Relaxed structures: Cmcm CaTi2O4(001) on P42/mnm SnO2(100)

2 cells of CaTi2O4(001) on 2 of SnO2(100), with [100] along [001]; the film is strained by +4.4% and −2.0% in the plane and −0.3% along its normal. The learned potential PET-MAD placed the film on the substrate, for up to three pairs of terminations. DFT then relaxed up to 6 Å on each side of the interface, with the rest of the substrate held and the rest of the film rigid, and the same atoms of each slab alone.

The interface (6 Ca, 56 O, 16 Sn and 12 Ti atoms), relaxed in r2SCAN+rVV10:
90
Lattice="3.2048 0 0 0 9.5039 0 0 0 46.08" pbc="T T F"
O 3.204 1.725 6.567
O 3.204 6.477 6.567
Sn 1.601 2.321 7.601
Sn 1.601 7.073 7.601
O 0 3.425 8.46
O 0 8.177 8.46
O 1.601 0.973 9.118
O 1.601 5.725 9.118
Sn 3.203 0.005 10.003
Sn 3.203 4.757 10.003
O 1.601 3.822 10.91
O 1.601 8.574 10.91
O 0 1.451 11.462
O 0 6.203 11.462
Sn 1.602 2.376 12.375
Sn 1.602 7.128 12.375
O 0 3.3 13.298
O 0 8.052 13.298
O 1.602 0.923 13.827
O 1.602 5.676 13.827
Sn 0 0 14.751
Sn 0 4.752 14.751
O 1.602 3.828 15.674
O 1.602 8.58 15.674
O 0 1.452 16.203
O 0 6.204 16.203
Sn 1.602 2.376 17.127
Sn 1.602 7.128 17.127
O 0 3.3 18.05
O 0 8.052 18.05
O 1.602 0.923 18.579
O 1.602 5.676 18.579
Sn 0 0 19.503
Sn 0 4.752 19.503
O 1.605 3.819 20.421
O 1.6 8.57 20.421
O 0.016 1.41 21.02
O 3.188 6.162 21.021
Sn 1.622 2.389 21.877
Sn 1.583 7.141 21.877
O 0.021 3.347 22.777
O 3.184 8.098 22.777
O 1.634 1.004 23.457
O 1.571 5.756 23.457
Sn 0.012 0 24.259
Sn 3.193 4.752 24.259
O 1.678 3.626 25.078
O 1.528 8.378 25.079
O 0.461 1.182 26.046
O 2.744 5.934 26.046
Ti 2.226 2.53 26.588
Ti 0.979 7.282 26.589
O 0.709 3.564 27.503
O 2.496 8.316 27.503
Ti 0.78 0.087 27.829
Ti 2.425 4.838 27.829
O 2.273 1.432 28.223
O 0.932 6.184 28.223
Ca 0.767 2.555 29.678
O 2.405 4.293 29.723
Ca 2.439 7.307 29.679
O 0.801 9.045 29.723
O 2.404 1.49 31.118
O 0.801 6.242 31.118
Ti 0.799 0.116 31.563
Ti 2.402 4.868 31.563
O 0.803 3.684 32.181
O 2.406 8.436 32.181
Ti 2.409 2.507 32.806
Ti 0.806 7.259 32.806
O 0.804 1.129 33.25
O 2.407 5.881 33.25
Ca 2.406 0.062 34.683
O 2.407 3.096 34.684
Ca 0.804 4.814 34.683
O 0.805 7.848 34.684
O 0.806 1.15 36.104
O 2.408 5.902 36.104
Ti 2.412 2.495 36.524
Ti 0.809 7.247 36.524
O 0.806 3.675 37.15
O 2.408 8.427 37.15
Ti 0.806 0.091 37.809
Ti 2.409 4.843 37.809
O 2.406 1.47 38.268
O 0.804 6.222 38.268
Ca 0.806 2.658 39.481
O 2.407 4.167 39.535
Ca 2.409 7.41 39.481
O 0.805 8.919 39.535

The strained slab of Cmcm CaTi2O4(001) alone (6 Ca, 24 O and 12 Ti atoms), relaxed in r2SCAN+rVV10:
42
Lattice="3.2048 0 0 0 9.5039 0 0 0 26.88" pbc="T T F"
O 0.801 1.298 6.766
O 2.404 6.05 6.766
Ti 2.404 2.421 7.324
Ti 0.801 7.173 7.324
O 0.801 3.649 7.928
O 2.404 8.401 7.928
Ti 0.801 0.101 8.35
Ti 2.404 4.853 8.35
O 2.404 1.484 8.913
O 0.801 6.236 8.913
Ca 0.801 2.611 10.294
O 2.404 4.314 10.28
Ca 2.404 7.363 10.294
O 0.801 9.066 10.28
O 2.404 1.527 11.693
O 0.801 6.279 11.693
Ti 0.799 0.153 12.137
Ti 2.401 4.905 12.137
O 0.803 3.721 12.755
O 2.405 8.473 12.755
Ti 2.408 2.544 13.38
Ti 0.806 7.296 13.38
O 0.804 1.166 13.824
O 2.406 5.918 13.824
Ca 2.406 0.099 15.257
O 2.407 3.133 15.258
Ca 0.804 4.851 15.257
O 0.805 7.885 15.258
O 0.806 1.187 16.678
O 2.408 5.939 16.678
Ti 2.412 2.532 17.098
Ti 0.809 7.284 17.098
O 0.806 3.712 17.724
O 2.408 8.464 17.724
Ti 0.806 0.129 18.383
Ti 2.408 4.88 18.383
O 2.406 1.507 18.842
O 0.803 6.259 18.842
Ca 0.806 2.695 20.055
O 2.407 4.204 20.109
Ca 2.409 7.447 20.055
O 0.805 8.956 20.109

The interface (6 Ca, 56 O, 16 Sn and 12 Ti atoms), relaxed in r2SCAN+rVV10:
90
Lattice="3.2048 0 0 0 9.5039 0 0 0 48" pbc="T T F"
O 3.204 1.725 7.404
O 3.204 6.477 7.404
Sn 1.601 2.321 8.438
Sn 1.601 7.073 8.438
O 0 3.425 9.297
O 0 8.177 9.297
O 1.601 0.973 9.955
O 1.601 5.725 9.955
Sn 3.203 0.005 10.84
Sn 3.203 4.757 10.84
O 1.601 3.822 11.748
O 1.601 8.574 11.748
O 0 1.451 12.299
O 0 6.203 12.299
Sn 1.602 2.376 13.212
Sn 1.602 7.128 13.212
O 0 3.3 14.135
O 0 8.052 14.135
O 1.602 0.923 14.664
O 1.602 5.676 14.664
Sn 0 0 15.588
Sn 0 4.752 15.588
O 1.602 3.828 16.511
O 1.602 8.58 16.511
O 0 1.452 17.04
O 0 6.204 17.04
Sn 1.602 2.376 17.964
Sn 1.602 7.128 17.964
O 0 3.3 18.887
O 0 8.052 18.887
O 1.602 0.923 19.416
O 1.602 5.676 19.416
Sn 0 0 20.34
Sn 0 4.752 20.34
O 1.614 3.791 21.217
O 1.59 8.543 21.217
O 0.004 1.382 21.904
O 3.201 6.134 21.903
Sn 1.632 2.404 22.72
Sn 1.573 7.156 22.721
O 0.087 3.47 23.497
O 3.118 8.222 23.497
O 1.327 1.162 24.464
O 1.877 5.914 24.464
Sn 0.364 4.711 25.097
Sn 2.841 9.463 25.097
O 2.04 3.619 25.82
O 1.165 8.371 25.82
O 2.527 0.762 27.202
Ca 0.841 2.415 27.185
O 0.677 5.513 27.202
Ca 2.363 7.166 27.185
O 2.398 3.53 28.614
O 0.805 8.282 28.613
Ti 2.425 0.149 28.998
Ti 0.779 4.901 28.998
O 0.819 1.297 29.687
O 2.385 6.049 29.688
Ti 2.411 2.494 30.261
Ti 0.793 7.246 30.261
O 0.794 3.849 30.694
O 2.409 8.601 30.694
Ca 0.8 0.177 32.121
O 2.404 1.894 32.122
Ca 2.403 4.929 32.121
O 0.801 6.646 32.122
O 0.801 3.86 33.557
O 2.404 8.612 33.557
Ti 2.407 2.486 34.001
Ti 0.804 7.238 34.001
O 0.8 1.306 34.625
O 2.402 6.058 34.625
Ti 2.4 0.124 35.244
Ti 0.798 4.876 35.244
O 2.401 3.499 35.688
O 0.798 8.251 35.688
O 2.398 0.712 37.107
Ca 0.798 2.415 37.088
O 0.795 5.464 37.107
Ca 2.4 7.167 37.088
O 2.4 3.552 38.459
O 0.798 8.304 38.459
Ti 2.399 0.168 39.019
Ti 0.796 4.92 39.019
O 0.798 1.376 39.512
O 2.4 6.128 39.512
Ti 2.402 2.631 40.049
Ti 0.8 7.383 40.049
O 0.799 3.744 40.61
O 2.401 8.495 40.61

The strained slab of Cmcm CaTi2O4(001) alone (6 Ca, 24 O and 12 Ti atoms), relaxed in r2SCAN+rVV10:
42
Lattice="3.2048 0 0 0 9.5039 0 0 0 26.88" pbc="T T F"
O 2.4 0.872 6.779
Ca 0.798 2.397 6.81
O 0.798 5.624 6.779
Ca 2.4 7.149 6.81
O 2.4 3.567 8.045
O 0.798 8.319 8.045
Ti 2.4 0.207 8.503
Ti 0.798 4.959 8.503
O 0.798 1.352 9.18
O 2.4 6.104 9.18
Ti 2.4 2.533 9.774
Ti 0.798 7.285 9.774
O 0.798 3.873 10.192
O 2.4 8.625 10.192
Ca 0.797 0.21 11.621
O 2.4 1.927 11.623
Ca 2.399 4.962 11.621
O 0.798 6.679 11.623
O 0.798 3.893 13.057
O 2.4 8.645 13.057
Ti 2.403 2.519 13.501
Ti 0.801 7.271 13.501
O 0.796 1.339 14.125
O 2.399 6.091 14.125
Ti 2.397 0.157 14.744
Ti 0.794 4.909 14.744
O 2.397 3.533 15.188
O 0.795 8.284 15.188
O 2.394 0.745 16.607
Ca 0.794 2.448 16.588
O 0.792 5.497 16.607
Ca 2.397 7.2 16.588
O 2.397 3.585 17.959
O 0.794 8.337 17.959
Ti 2.395 0.201 18.52
Ti 0.793 4.953 18.52
O 0.794 1.409 19.012
O 2.397 6.161 19.012
Ti 2.399 2.664 19.55
Ti 0.796 7.416 19.55
O 0.795 3.777 20.111
O 2.398 8.528 20.111
